Relaxed crystal structures

NaRh2NbO6 (P-31m), relaxed in r2SCAN:
{"group": "P-31m", "cell": {"a": 5.196, "c": 6.135}, "sites": [["Na", "1a", 0, 0, 0], ["Rh", "2d", "1/3", "2/3", 0.5], ["Nb", "1b", 0, 0, 0.5], ["O", "6k", 0.3264, 0, 0.3236]]}

NaRh2NbO6 (Pnma), relaxed in r2SCAN:
{"group": "Pnma", "cell": {"a": 9.262, "b": 8.968, "c": 10.945}, "sites": [["Na", "8d", 0.7621, 0.5653, 0.6575], ["Nb", "4c", 0.4037, 0.25, 0.1002], ["Rh", "8d", 0.4112, 0.5802, 0.0993], ["Nb", "4c", 0.4471, 0.25, 0.63], ["Rh", "8d", 0.4465, 0.5812, 0.6125], ["O", "4c", 0.2013, 0.25, 0.1469], ["O", "8d", 0.1964, 0.5923, 0.1512], ["O", "4c", 0.1139, 0.25, 0.4793], ["O", "8d", 0.1115, 0.5853, 0.4731], ["O", "4c", 0.5418, 0.25, 0.7847], ["O", "8d", 0.5285, 0.5957, 0.7869], ["O", "4c", 0.4213, 0.25, 0.4359], ["O", "8d", 0.4141, 0.5831, 0.4306]]}

NaRh2NbO6 (R-3), relaxed in r2SCAN:
{"group": "R-3", "cell": {"a": 5.184, "c": 30.741}, "sites": [["Na", "6c", 0, 0, 0.3194], ["Nb", "6c", 0, 0, 0.4193], ["Rh", "6c", 0, 0, 0.0866], ["Rh", "6c", 0, 0, 0.1737], ["O", "18f", 0.6477, 0.6904, 0.0528], ["O", "18f", 0.6892, -0.0072, 0.1295]]}

NaRh2NbO6 (R-3), no spin, relaxed in r2SCAN:
{"group": "R-3", "cell": {"a": 5.231, "c": 118.377}, "sites": [["Na", "6c", 0, 0, 0.0193], ["Nb", "6c", 0, 0, 0.0469], ["Rh", "6c", 0, 0, 0.0887], ["Rh", "6c", 0, 0, 0.1113], ["Rh", "6c", 0, 0, 0.1456], ["Rh", "6c", 0, 0, 0.1686], ["Rh", "6c", 0, 0, 0.2029], ["Rh", "6c", 0, 0, 0.2258], ["Na", "6c", 0, 0, 0.2635], ["Nb", "6c", 0, 0, 0.2914], ["Nb", "6c", 0, 0, 0.3309], ["Na", "6c", 0, 0, 0.3584], ["Na", "6c", 0, 0, 0.3964], ["Nb", "6c", 0, 0, 0.422], ["Rh", "6c", 0, 0, 0.4598], ["Rh", "6c", 0, 0, 0.4828], ["O", "18f", 0.6089, 0.6222, 0.0095], ["O", "18f", 0.7241, 0.044, 0.0349], ["O", "18f", 0.9417, 0.2887, 0.0539], ["O", "18f", 0.045, 0.6917, 0.0801], ["O", "18f", 0.3003, -0.0094, 0.0998], ["O", "18f", 0.3663, 0.331, 0.1189], ["O", "18f", 0.6314, 0.6664, 0.138], ["O", "18f", 0.7016, 0, 0.1571]]}

NaRh2NbO6 (P63/m), relaxed in r2SCAN:
{"group": "P6_3/m", "cell": {"a": 9.398, "c": 8.97}, "sites": [["Na", "4f", "2/3", "1/3", 0.5807], ["Na", "2a", 0, 0, 0.25], ["Nb", "6h", 0.9697, 0.3315, 0.25], ["Rh", "12i", 0.9825, 0.3456, 0.5798], ["O", "6h", 0.1179, 0.5926, 0.25], ["O", "12i", 0.127, 0.5944, 0.5843], ["O", "6h", 0.3062, 0.2033, 0.25], ["O", "12i", 0.3053, 0.2016, 0.5963]]}

NaRh2NbO6 (P212121), relaxed in r2SCAN:
{"group": "P2_12_12_1", "cell": {"a": 9.166, "b": 8.939, "c": 11.036}, "sites": [["Na", "4a", 0.7599, 0.5652, 0.9102], ["Na", "4a", 0.7618, 0.9156, 0.9163], ["Nb", "4a", 0.4049, 0.5751, 0.3446], ["Rh", "4a", 0.4074, 0.254, 0.3511], ["Rh", "4a", 0.4143, 0.9146, 0.3509], ["Nb", "4a", 0.4595, 0.2334, 0.8708], ["Rh", "4a", 0.4446, 0.5822, 0.8695], ["Rh", "4a", 0.4428, 0.9178, 0.8624], ["O", "4a", 0.1946, 0.2489, 0.4148], ["O", "4a", 0.1994, 0.5961, 0.3933], ["O", "4a", 0.2005, 0.9061, 0.3977], ["O", "4a", 0.1126, 0.2539, 0.7235], ["O", "4a", 0.1187, 0.5774, 0.72], ["O", "4a", 0.112, 0.9163, 0.7323], ["O", "4a", 0.5316, 0.2418, 0.0345], ["O", "4a", 0.5474, 0.5846, 0.0351], ["O", "4a", 0.5278, 0.9316, 0.0354], ["O", "4a", 0.421, 0.2489, 0.6813], ["O", "4a", 0.406, 0.5799, 0.6866], ["O", "4a", 0.4176, 0.9106, 0.6794]]}

NaRh2NbO6 (R3), relaxed in r2SCAN:
{"group": "R3", "cell": {"a": 5.299, "c": 109.78}, "sites": [["Nb", "3a", 0, 0, 0.3428], ["Nb", "3a", 0, 0, 0.0305], ["Nb", "3a", 0, 0, 0.7185], ["Nb", "3a", 0, 0, 0.4065], ["Nb", "3a", 0, 0, 0.0945], ["Nb", "3a", 0, 0, 0.7825], ["Nb", "3a", 0, 0, 0.4706], ["Nb", "3a", 0, 0, 0.1586], ["Na", "3a", 0, 0, 0.6847], ["Na", "3a", 0, 0, 0.3728], ["Na", "3a", 0, 0, 0.0605], ["Na", "3a", 0, 0, 0.7485], ["Na", "3a", 0, 0, 0.4365], ["Na", "3a", 0, 0, 0.1245], ["Na", "3a", 0, 0, 0.812], ["Na", "3a", 0, 0, 0.5001], ["Rh", "3a", 0, 0, 0.8474], ["Rh", "3a", 0, 0, 0.5342], ["Rh", "3a", 0, 0, 0.2212], ["Rh", "3a", 0, 0, 0.9081], ["Rh", "3a", 0, 0, 0.5951], ["Rh", "3a", 0, 0, 0.282], ["Rh", "3a", 0, 0, 0.9688], ["Rh", "3a", 0, 0, 0.6567], ["Rh", "3a", 0, 0, 0.184], ["Rh", "3a", 0, 0, 0.8718], ["Rh", "3a", 0, 0, 0.5588], ["Rh", "3a", 0, 0, 0.2458], ["Rh", "3a", 0, 0, 0.9328], ["Rh", "3a", 0, 0, 0.6197], ["Rh", "3a", 0, 0, 0.3068], ["Rh", "3a", 0, 0, 0.993], ["O", "9b", 0.6569, 0.7458, 0.0216], ["O", "9b", 0.7576, 0.0847, 0.0427], ["O", "9b", 0.9942, 0.4175, 0.064], ["O", "9b", 0.0899, 0.7505, 0.0854], ["O", "9b", 0.3274, 0.084, 0.1067], ["O", "9b", 0.4233, 0.4179, 0.1281], ["O", "9b", 0.6614, 0.7462, 0.1494], ["O", "9b", 0.7439, 0.0512, 0.1716], ["O", "9b", 0.9736, 0.3418, 0.1927], ["O", "9b", 0.0347, 0.6679, 0.2132], ["O", "9b", 0.2981, 0.0008, 0.2336], ["O", "9b", 0.3698, 0.3345, 0.2539], ["O", "9b", 0.6312, 0.668, 0.2741], ["O", "9b", 0.7051, 0.0025, 0.2944], ["O", "9b", 0.972, 0.3444, 0.3147], ["O", "9b", 0.0276, 0.6913, 0.3342]]}

NaRh2NbO6 (P1), relaxed in r2SCAN:
{"group": "P1", "cell": {"a": 5.27, "b": 5.498, "c": 30.962, "alpha": 93.63, "beta": 90.09, "gamma": 89.94}, "sites": [["Nb", "1a", 0, 0.69, 0.041], ["Rh", "1a", 0.4812, 0.1841, 0.0393], ["Na", "1a", -0.0111, 0.2483, 0.0959], ["Na", "1a", 0.4796, 0.7536, 0.0957], ["O", "1a", 0.2728, 0.4803, 0.0521], ["O", "1a", 0.1819, 0.9742, 0.0529], ["O", "1a", 0.8971, 0.6912, 0.1048], ["O", "1a", 0.5631, 0.1969, 0.1046], ["O", "1a", 0.8018, 0.364, 0.0259], ["O", "1a", 0.6681, 0.8549, 0.0247], ["Nb", "1a", -0.0195, 0.7262, 0.1647], ["Nb", "1a", 0.4882, 0.2286, 0.163], ["Na", "1a", -0.0211, 0.2677, 0.2269], ["Na", "1a", 0.4873, 0.7754, 0.2268], ["O", "1a", 0.7696, 0.9997, 0.1796], ["O", "1a", 0.6922, 0.5022, 0.1801], ["O", "1a", 0.4139, 0.2275, 0.2348], ["O", "1a", 0.0553, 0.7238, 0.2331], ["O", "1a", 0.2806, 0.9103, 0.1601], ["O", "1a", 0.1793, 0.409, 0.1604], ["Nb", "1a", -0.0142, 0.7559, 0.2922], ["Nb", "1a", 0.4806, 0.2594, 0.2941], ["Na", "1a", -0.0132, 0.2942, 0.3566], ["Na", "1a", 0.4773, 0.81, 0.3558], ["O", "1a", 0.2753, 0.5359, 0.3089], ["O", "1a", 0.1928, 1.0315, 0.3081], ["O", "1a", 0.9071, 0.7552, 0.3614], ["O", "1a", 0.5504, 0.2556, 0.3655], ["O", "1a", 0.7895, 0.4378, 0.2905], ["O", "1a", 0.6825, 0.9391, 0.2899], ["Nb", "1a", -0.0194, 0.7813, 0.4192], ["Nb", "1a", 0.486, 0.2873, 0.4267], ["Na", "1a", -0.0116, 0.3178, 0.4817], ["Na", "1a", 0.4879, 0.8357, 0.4809], ["O", "1a", 0.7761, 1.0531, 0.438], ["O", "1a", 0.7061, 0.5614, 0.439], ["O", "1a", 0.4107, 0.285, 0.4912], ["O", "1a", 0.0721, 0.79, 0.4956], ["O", "1a", 0.2822, 0.9671, 0.4191], ["O", "1a", 0.1823, 0.4743, 0.4194], ["Nb", "1a", -0.0165, 0.7852, 0.551], ["Rh", "1a", 0.4894, 0.2847, 0.5551], ["Rh", "1a", -0.0201, 0.3929, 0.6051], ["Rh", "1a", 0.4904, 0.8835, 0.6054], ["O", "1a", 0.287, 0.5842, 0.5787], ["O", "1a", 0.1802, 0.0798, 0.5782], ["O", "1a", 0.8376, 0.7362, 0.6188], ["O", "1a", 0.6313, 0.2339, 0.6175], ["O", "1a", 0.8226, 0.4535, 0.5465], ["O", "1a", 0.6595, 0.9465, 0.547], ["Rh", "1a", -0.0162, 0.7617, 0.6791], ["Rh", "1a", 0.4831, 0.2629, 0.6783], ["Rh", "1a", -0.0157, 0.3543, 0.7259], ["Rh", "1a", 0.4848, 0.8553, 0.7257], ["O", "1a", 0.78, 0.0588, 0.7023], ["O", "1a", 0.6882, 0.5584, 0.7025], ["O", "1a", 0.3316, 0.2009, 0.7377], ["O", "1a", 0.1393, 0.7006, 0.738], ["O", "1a", 0.3295, 0.9165, 0.6653], ["O", "1a", 0.137, 0.4162, 0.6657], ["Rh", "1a", -0.015, 0.7382, 0.7985], ["Rh", "1a", 0.4852, 0.2385, 0.7984], ["Rh", "1a", -0.0141, 0.3315, 0.846], ["Rh", "1a", 0.4849, 0.8323, 0.846], ["O", "1a", 0.2813, 0.5352, 0.8223], ["O", "1a", 0.189, 0.0352, 0.8222], ["O", "1a", 0.8327, 0.6785, 0.8577], ["O", "1a", 0.6373, 0.1786, 0.8578], ["O", "1a", 0.8325, 0.3921, 0.7861], ["O", "1a", 0.6374, 0.8926, 0.7859], ["Rh", "1a", -0.0117, 0.7153, 0.9179], ["Rh", "1a", 0.4851, 0.2171, 0.9186], ["Rh", "1a", -0.0219, 0.3135, 0.967], ["Rh", "1a", 0.4944, 0.8111, 0.9656], ["O", "1a", 0.7826, 0.0137, 0.9419], ["O", "1a", 0.6916, 0.5134, 0.9415], ["O", "1a", 0.3382, 0.1529, 0.9785], ["O", "1a", 0.1364, 0.6591, 0.9774], ["O", "1a", 0.3334, 0.8699, 0.9062], ["O", "1a", 0.1387, 0.3687, 0.9064]]}

NaRh2NbO6 (Pnma), relaxed in r2SCAN+rVV10:
{"group": "Pnma", "cell": {"a": 9.219, "b": 8.937, "c": 10.903}, "sites": [["Na", "8d", 0.7623, 0.5669, 0.6581], ["Nb", "4c", 0.4033, 0.25, 0.0994], ["Rh", "8d", 0.4105, 0.5799, 0.0993], ["Nb", "4c", 0.448, 0.25, 0.63], ["Rh", "8d", 0.4468, 0.581, 0.6129], ["O", "4c", 0.2005, 0.25, 0.1484], ["O", "8d", 0.1964, 0.592, 0.1521], ["O", "4c", 0.115, 0.25, 0.4786], ["O", "8d", 0.1122, 0.5854, 0.4722], ["O", "4c", 0.5432, 0.25, 0.7849], ["O", "8d", 0.5289, 0.5955, 0.7868], ["O", "4c", 0.4201, 0.25, 0.4357], ["O", "8d", 0.4126, 0.5832, 0.4307]]}

NaRh2NbO6 (P21/m), relaxed in r2SCAN+rVV10:
{"group": "P2_1/m", "cell": {"a": 8.366, "b": 3.135, "c": 8.466, "beta": 107.17}, "sites": [["Na", "2e", 0.0767, 0.25, 0.2135], ["Rh", "2e", 0.1608, 0.25, 0.5781], ["Rh", "2e", 0.4463, 0.25, 0.334], ["Nb", "2e", 0.691, 0.25, 0.0211], ["O", "2e", 0.1639, 0.25, 0.9662], ["O", "2e", 0.4014, 0.25, 0.5586], ["O", "2e", 0.4794, 0.25, 0.1009], ["O", "2e", 0.7038, 0.25, 0.7779], ["O", "2e", 0.7905, 0.25, 0.2584], ["O", "2e", 0.9196, 0.25, 0.5794]]}
